Relaxed structures from a DFT study of an O vacancy near the interface of HfO2/SiO2 on Si(001)

They can include metastable forms and reference structures, such as a clean host or a free molecule. Learned potentials proposed many of the starting structures, and made any amorphous part.

A periodic cell (H8Hf66O259Si244, charge +2), relaxed in HSE06:
577
Lattice="10.8885 10.8885 0 -10.8885 10.8885 0 1.0762 -0.3654 37.9438" pbc="T T T"
O -8.028 13.621 0.137
O 2.865 13.625 0.139
O -2.558 8.119 0.2
O -2.556 19.006 0.203
Si -1.416 9.272 0.263
Si -6.85 14.744 0.28
Si 4.041 14.749 0.279
Si -1.414 20.159 0.266
Si 1.605 1.732 0.409
Si 2.017 7.062 0.377
Si -6.773 9.398 0.421
Si 4.116 9.397 0.42
Si 1.608 12.626 0.416
Si 2.018 17.951 0.367
Si -3.671 6.976 0.495
Si -3.672 17.866 0.499
Si -1.696 3.584 0.613
Si -3.372 12.691 0.57
Si 7.519 12.695 0.578
Si -1.701 14.472 0.61
Si 0.256 8.161 1.546
Si 0.258 19.046 1.546
Si -8.047 10.953 1.619
Si 2.843 10.954 1.616
Si 3.041 5.469 1.715
Si -5.241 8.204 1.74
Si 5.647 8.205 1.742
Si -2.395 10.915 1.712
Si 8.496 10.914 1.714
Si -5.206 13.679 1.652
Si 5.684 13.684 1.656
Si 3.039 16.361 1.711
Si 0.118 2.773 1.848
Si -2.56 5.397 1.801
Si 0.113 13.664 1.847
Si -2.563 16.283 1.8
Si -1.087 6.81 2.996
Si -9.348 9.549 2.996
Si -3.844 9.585 3.043
Si 1.54 9.551 2.993
Si 7.044 9.583 3.044
Si -6.605 12.282 2.976
Si 4.282 12.282 2.974
Si -1.089 17.695 2.994
Si 1.575 4.171 3.067
Si -6.535 6.816 3.12
Si 4.354 6.815 3.12
Si 1.569 15.062 3.061
Si -1.09 1.307 3.187
Si -3.952 4.123 3.153
Si -1.093 12.197 3.185
Si -3.954 15.009 3.151
Si -2.525 2.727 4.429
Si 0.23 5.508 4.438
Si -7.962 8.21 4.38
Si -2.468 8.185 4.367
Si 2.926 8.209 4.377
Si -5.243 10.935 4.381
Si 5.643 10.934 4.378
Si -7.941 13.647 4.379
Si -2.528 13.615 4.429
Si 2.94 13.646 4.37
Si 0.227 16.393 4.437
Si -2.47 19.068 4.367
Si -5.231 5.487 4.53
Si 5.658 5.486 4.528
Si -10.616 10.856 4.493
Si 0.271 10.856 4.487
Si -1.143 4.113 5.766
Si 4.273 4.106 5.802
Si -3.818 6.859 5.797
Si 1.584 6.87 5.776
Si 7.069 6.852 5.799
Si -1.137 9.522 5.789
Si -6.59 9.567 5.755
Si 4.297 9.563 5.753
Si -9.266 12.282 5.786
Si -3.892 12.276 5.776
Si 1.618 12.281 5.78
Si 6.994 12.272 5.77
Si -1.145 14.999 5.767
Si 4.263 14.991 5.792
Si 1.58 17.755 5.772
Si -1.139 20.404 5.788
Si 0.23 2.756 7.126
Si 2.928 5.5 7.129
Si -5.21 8.22 7.13
Si 5.672 8.211 7.129
Si -2.503 10.917 7.107
Si 8.376 10.908 7.102
Si -5.226 13.649 7.143
Si 0.227 13.638 7.125
Si 5.649 13.641 7.127
Si 2.925 16.386 7.125
Si -2.48 5.477 7.157
Si 0.226 8.191 7.161
Si -7.918 10.931 7.16
Si 2.965 10.929 7.152
Si -2.482 16.357 7.162
Si 0.22 19.069 7.159
Si -1.157 1.385 8.459
Si -3.881 4.111 8.481
Si 1.575 4.151 8.483
Si -6.583 6.841 8.477
Si -1.127 6.841 8.527
Si 4.307 6.836 8.491
Si -9.306 9.554 8.491
Si -3.843 9.586 8.489
Si 1.586 9.563 8.504
Si 7.04 9.568 8.487
Si -6.56 12.307 8.521
Si -1.151 12.277 8.479
Si 4.328 12.291 8.512
Si -3.858 14.992 8.514
Si 1.574 15.029 8.476
Si -1.133 17.719 8.531
Si 0.179 0.005 9.82
Si -2.527 2.737 9.828
Si 2.955 2.817 9.836
Si -5.226 5.483 9.845
Si 0.193 10.909 9.846
Si 2.968 13.702 9.822
Si 0.23 5.485 9.88
Si 5.659 5.469 9.859
Si -7.921 8.212 9.852
Si -2.494 8.228 9.862
Si 2.962 8.21 9.862
Si 8.376 8.204 9.869
Si 5.707 10.932 9.855
Si -5.162 10.964 9.857
Si -2.494 13.624 9.882
Si 0.23 16.356 9.875
Si 1.552 1.416 11.07
Si 1.593 12.313 11.091
Si -1.192 4.119 11.163
Si 7.003 6.838 11.209
Si -3.887 6.875 11.181
Si 1.59 6.868 11.236
Si -6.525 9.602 11.162
Si 4.378 9.555 11.197
Si -1.138 14.998 11.228
Si 4.323 15.029 11.249
Si 1.594 17.735 11.207
Si 4.318 4.136 11.269
Si -1.161 9.578 11.277
Si 9.716 9.564 11.256
Si -3.829 12.278 11.305
Si 7.052 12.264 11.257
Si 0.143 2.68 12.427
Si -7.915 11.022 12.389
Si 2.997 11.004 12.405
Si -2.519 5.531 12.514
Si 0.268 13.598 12.509
Si 2.958 5.541 12.609
Si 0.232 8.23 12.617
Si 5.69 8.188 12.631
Si -5.177 8.274 12.572
Si 5.708 13.655 12.605
Si -2.527 16.376 12.558
Si 2.988 16.446 12.597
Si 0.228 19.085 12.568
Si -2.506 10.897 12.731
Si 8.338 10.874 12.69
Si -5.207 13.648 12.651
Si 1.497 4.072 13.687
Si -9.223 9.648 13.715
Si 1.694 9.677 13.784
Si 1.631 14.994 13.834
Si -3.851 4.191 13.927
Si -1.172 6.854 13.941
Si 4.379 12.2 13.905
Si 9.752 12.25 13.948
Si -6.617 12.253 13.93
Si -1.144 17.72 13.922
Si -6.622 7.036 13.95
Si -1.038 12.269 13.975
Si -3.863 15.044 13.997
Si 4.254 6.937 14.054
Si -3.883 9.529 14.148
Si 7.027 9.481 14.134
Si 2.582 2.553 15.048
Si 0.546 0.207 15.141
Si 0.017 5.197 15.066
Si -5.038 5.842 15.149
Si 2.806 13.419 15.107
Si 0.041 16.106 15.113
Si -2.223 3.03 15.18
Si -7.61 8.833 15.19
Si 3.299 8.8 15.232
Si 5.143 10.398 15.238
Si -5.793 10.453 15.225
Si 0.659 11.19 15.23
Si -2.173 13.898 15.188
Si 5.857 5.771 15.306
Si 8.239 7.846 15.454
Si -2.696 7.869 15.464
O 1.551 1.408 15.595
O -1.083 4.107 15.688
O 1.698 12.39 15.723
O -1.057 15.007 15.705
O -3.879 6.782 15.812
O 7.054 6.777 15.774
H 0.812 5.812 16.15
H 0.784 16.762 16.212
O 2.947 3.409 16.382
O 4.938 16.225 16.438
O -2.8 13.117 16.483
O 7.942 13.239 16.493
O 0.296 21.129 16.523
O 0.401 10.368 16.626
H -5.514 10.863 16.631
H 5.423 10.856 16.63
O 5.133 5.351 16.702
O 2.519 8.69 16.708
O 3.411 14.071 16.659
O 2.491 19.552 16.653
O -2.013 8.169 16.94
O -1.987 18.999 16.943
Si 4.721 15.042 17.455
Si 1.273 20.25 17.491
Si 1.327 9.406 17.563
Si 2.47 3.437 17.922
O 6.146 14.484 17.919
O -0.889 5.999 17.957
Si -3.15 13.551 17.997
Si 7.638 13.725 18
O -4.584 14.299 17.966
O 0.92 14.774 17.973
O -0.903 16.806 17.998
O 0.922 3.983 18.059
Si 5.228 4.607 18.119
Si 2.423 14.242 18.117
Si -1.12 7.585 18.17
O 0.322 8.315 18.204
Si -1.111 18.408 18.178
O 0.339 19.121 18.182
O -1.914 3.656 18.45
O 2.592 1.946 18.507
O -1.821 14.38 18.485
O 3.703 4.274 18.608
Si -0.528 4.551 18.594
O -8.96 10.282 18.648
O 3.606 15.271 18.63
Si -0.525 15.357 18.613
O 2.03 10.256 18.754
O 2.623 12.826 18.785
O -3.439 12.285 18.933
O 7.31 12.517 18.994
O 5.913 5.524 19.27
Si -8.872 11.679 19.454
O -1.882 7.808 19.614
O -1.872 18.658 19.615
Si 2.035 11.592 19.665
O 0.519 1.291 19.852
O 0.506 12.059 19.945
O -4.26 9.998 20.007
O 6.629 10.144 19.977
O -0.31 4.752 20.173
O -0.209 15.535 20.172
Si -3.419 11.376 20.257
Si 7.461 11.526 20.26
O 9.064 11.264 20.416
O -1.83 11.103 20.518
O -7.985 11.52 20.79
Si -4.547 16.067 20.792
Si -0.522 1.071 21.037
O 2.884 11.428 21.008
Si -0.566 11.881 21.114
O -3.1 15.44 21.116
Si -1.711 7.988 21.212
Si -1.726 18.878 21.215
O -3.104 4.257 21.323
Hf -4.957 8.698 21.3
Hf 5.968 8.823 21.265
O -4.481 6.555 21.371
O -5.65 15.037 21.423
O 5.094 15.025 21.354
O 6.316 6.657 21.479
O -6.826 8.146 21.568
O -3.912 12.075 21.62
O 3.05 16.636 21.593
O -0.627 19.894 21.639
Si -4.466 4.97 21.704
O 3.222 5.77 21.671
O -0.551 8.916 21.665
O 7.011 12.14 21.671
Hf -1.194 15.336 21.823
O -0.823 2.442 21.919
Hf -1.166 4.484 21.853
O 4.145 8.24 21.935
O -0.894 13.287 21.925
O -1.636 6.561 22.043
O 7.796 8.535 22.012
O -1.583 17.461 22.046
O 2.802 3.162 22.145
O -3.057 8.527 22.076
Si 3.697 15.266 22.125
O 1.476 18.65 22.088
Si 3.851 4.371 22.181
O 1.554 7.726 22.172
O 2.717 14.015 22.195
Si 2.936 18.112 22.246
O 0.159 0.306 22.299
Si 3.004 7.188 22.394
O 0.085 11.146 22.403
O -5.512 10.185 22.585
O 5.397 10.258 22.582
Hf -7.796 11.949 22.689
Hf 3.13 11.927 22.931
O 0.358 15.696 23.146
Hf 0.657 20.158 23.105
O 0.354 4.815 23.196
Hf 0.69 9.234 23.178
O -8.299 9.98 23.232
Hf -3.344 17.485 23.287
O -4.466 5.066 23.404
Hf -3.238 6.854 23.44
O 2.587 9.949 23.392
Hf -4.344 11.696 23.518
Hf 6.515 11.75 23.553
O -6.051 12.767 23.56
O 4.885 12.876 23.603
O 1.583 1.819 23.73
O 3.819 4.573 23.839
O 1.534 12.69 23.798
O 3.76 15.565 23.762
O -4.444 15.867 23.818
Hf -0.453 1.557 23.943
O -5.059 7.656 23.933
O -2.06 15.728 23.927
O 3.322 18.184 23.929
O -2.105 4.994 24.03
Hf -0.494 12.414 24.007
O -2.525 12.833 24.003
O 8.391 12.903 23.997
O 3.344 7.172 24.06
O 5.87 7.569 24.055
Hf 4.466 9.141 24.113
Hf 1.835 3.822 24.197
Hf -6.515 9.276 24.181
Hf 1.8 14.71 24.203
O 0.539 18.728 24.627
O 0.604 7.809 24.69
O 10.625 10.624 24.714
Hf -0.509 16.917 24.717
Hf -0.436 6.036 24.798
O -2.063 7.586 24.828
O -0.275 10.589 24.781
O -2.198 18.294 24.755
O -4.697 10.138 24.93
O 6.188 10.132 24.891
Hf 4.973 16.833 24.866
Hf 5.024 5.884 24.993
Hf -3.421 14.469 25.014
Hf 7.522 14.502 24.953
O -7.201 11.166 25.111
O 3.695 11.337 25.131
O 0.096 3.071 25.26
O 0.081 13.98 25.286
O 1.352 16.397 25.447
O 1.386 5.466 25.495
O -4.355 12.544 25.52
O 6.565 12.552 25.568
O 5.615 14.961 25.642
Hf -6.381 13.051 25.695
O 2.693 3 25.901
Hf 4.578 13.127 25.937
O 2.718 13.929 25.896
O -5.333 14.866 25.924
Hf 2.174 7.312 26.041
O 3.698 8.777 26.008
Hf 2.103 18.237 25.95
O -4.12 6.204 26.082
O -7.213 8.756 26.058
O 6.679 6.249 26.323
O 3.759 16.937 26.413
O 3.762 6.018 26.53
O 8.597 9.733 26.49
O -1.099 6.005 26.644
O -2.318 9.806 26.593
O -1.117 16.892 26.601
O -2.905 3.711 26.838
Hf -2.587 7.615 26.823
Hf 8.28 7.571 26.768
Hf -0.378 10.433 26.829
Hf 10.488 10.439 26.779
Hf -4.132 10.622 26.814
Hf 6.79 10.612 26.753
O 1.442 0.777 26.861
O 1.261 9.107 26.897
Hf 3.006 10.452 26.907
O 1.448 11.663 26.882
O -2.919 14.636 26.903
O 1.24 20.015 26.859
Hf -7.91 10.464 26.956
O -0.964 12.355 27.045
O 9.923 12.356 27.032
Hf 0.922 2.714 27.182
Hf 0.932 13.596 27.17
O 4.772 11.57 27.389
O -6.217 11.794 27.356
O -4.382 8.715 27.527
O 6.502 8.792 27.579
Hf 6.49 15.742 27.74
Hf -4.385 15.819 27.896
O 5.049 14.173 27.959
O 1.906 17.81 28.02
O -0.951 18.813 28.036
O 1.957 6.908 28.091
O -0.96 7.94 28.062
O -0.532 3.92 28.209
O 7.325 11.943 28.2
O -3.646 12.042 28.186
O -0.497 14.811 28.203
O 2.238 3.77 28.339
O 2.296 14.656 28.305
Hf -2.021 13.395 28.384
Hf 8.856 13.371 28.381
Hf 3.267 16.412 28.435
Hf 3.369 5.46 28.521
O -2.943 6.156 28.462
O -5.991 14.577 28.47
O -2.886 17.064 28.542
O -5.7 6.245 28.739
Hf -0.989 5.846 28.783
Hf -0.956 16.746 28.758
O 5.213 6.384 28.864
O -8.191 9.71 28.903
O 2.774 9.712 28.883
O -0.272 10.326 28.895
O 10.583 10.34 28.857
Hf 0.828 8.502 28.997
Hf 0.77 19.416 28.984
Hf 5.644 12.627 29.204
Hf -5.296 12.828 29.188
O 0.911 1.86 29.351
Hf -5.116 8.219 29.369
Hf 5.769 8.312 29.413
O 0.915 12.77 29.356
O -3.596 14.366 29.407
O 7.252 14.358 29.355
O -5.486 10.337 29.523
O 5.435 10.485 29.729
O -7.126 12.36 29.904
O 3.731 12.393 29.858
O 0.162 6.918 30.106
O 0.189 17.804 30.099
Hf 2.354 2.936 30.223
Hf 2.362 13.845 30.206
O -1.622 12.767 30.265
O 9.248 12.782 30.265
O 2.957 15.975 30.334
O 2.908 5.073 30.396
O -3.524 8.151 30.38
O 7.374 8.189 30.398
Hf -7.228 10.319 30.494
Hf 3.6 10.362 30.538
Hf -0.001 11.38 30.597
Hf 10.879 11.37 30.593
O -1.373 4.665 30.746
O -6.478 8.4 30.849
O -1.357 15.546 30.75
O 4.395 8.473 30.892
O 0.902 9.347 30.893
O 0.813 20.246 30.889
O -5.046 13.401 31.233
O 5.828 13.408 31.21
Hf -2.969 14.137 31.41
Hf 7.894 14.137 31.382
O 1.939 0.844 31.584
O 1.041 3.68 31.64
O 1.948 11.741 31.596
O 1.064 14.6 31.633
Si -3.18 8.394 31.942
Si -0.323 4.49 31.959
Si 7.707 8.398 31.963
Si -0.312 15.388 31.962
O 3.485 3.356 32.086
O -3.822 4.932 32.08
O 3.494 14.264 32.064
O -3.816 15.814 32.1
O -1.718 7.841 32.194
Hf 0.274 7.855 32.16
O 2.399 18.095 32.243
O -1.725 18.714 32.212
Hf 0.258 18.744 32.163
O 2.394 7.196 32.261
O -3.425 9.947 32.286
O 7.471 9.946 32.325
O -1.019 10.987 32.276
O 9.862 11.024 32.282
Hf 2.504 5.172 32.476
Si -6.063 13.475 32.515
Si 4.825 13.482 32.504
Hf 2.517 16.076 32.454
O 0.345 5.799 32.611
O -7.658 9.828 32.636
O -3.09 12.586 32.614
O 7.774 12.598 32.604
O 0.351 16.696 32.619
O 3.2 9.835 32.693
O -4.386 7.59 32.772
O 6.496 7.588 32.777
O 4.255 11.994 32.849
Si -2.492 11.13 32.92
Si 8.39 11.151 32.928
O -6.621 11.981 32.853
O 4.734 16.834 32.948
O 4.727 5.944 32.957
Hf -6.827 7.938 32.959
Hf 4.052 7.942 32.97
Si -8.136 11.35 32.963
Si 2.743 11.36 32.994
O -1.128 3.584 33.067
Si -4.506 5.937 33.109
Si 6.374 5.936 33.116
O -1.111 14.47 33.067
O -5.456 14.182 33.846
O 5.428 14.187 33.839
O 0.292 8.711 33.936
O 0.291 19.605 33.937
O 1.945 0.757 34.292
O 1.924 11.672 34.308
O 2.433 5.212 34.429
O 2.445 16.107 34.404
O -3.693 5.831 34.513
O -2.651 10.945 34.538
O 8.245 10.972 34.546
O -3.706 16.728 34.525
Si -0.9 3.426 34.731
Si -0.902 14.316 34.734
O 3.411 7.624 34.816
O 3.414 18.516 34.801
O 0.621 2.853 35.061
O 0.623 13.768 35.077
O -1.626 7.453 35.247
O -2.091 13.374 35.237
O 8.788 13.395 35.25
O -1.626 18.34 35.25
O 3.487 2.516 35.318
O -1.248 4.901 35.28
O 3.484 13.42 35.321
O -1.266 15.785 35.281
Si 1.96 1.926 35.434
Si -0.138 8.136 35.375
Si 1.957 12.838 35.449
Si -5.779 13.67 35.38
Si 5.108 13.682 35.377
Si 2.445 17.353 35.437
Si -0.138 19.023 35.373
Si -2.395 6.049 35.484
Si 2.442 6.463 35.451
O -4.688 12.452 35.52
O 6.196 12.463 35.522
Si -2.405 16.941 35.488
Si -3.079 12.122 35.562
Si 7.807 12.139 35.572
O 0.937 6.988 35.731
O 0.939 17.871 35.715
O -0.084 9.221 36.608
O -5.456 14.68 36.615
O 5.431 14.691 36.614
O -0.079 20.103 36.61
O 1.878 1.243 36.898
O 2.872 5.91 36.913
O 1.877 12.147 36.907
O 2.877 16.802 36.899
O -3.012 5.99 36.981
O -3.017 16.883 36.987
O -2.729 11.683 37.063
O 8.153 11.693 37.071
H -0.147 3.637 37.221
H -5.052 9.606 37.154
H 5.835 9.602 37.151
H -0.154 14.53 37.22
O -6.782 7.904 37.886
O 4.106 7.901 37.892
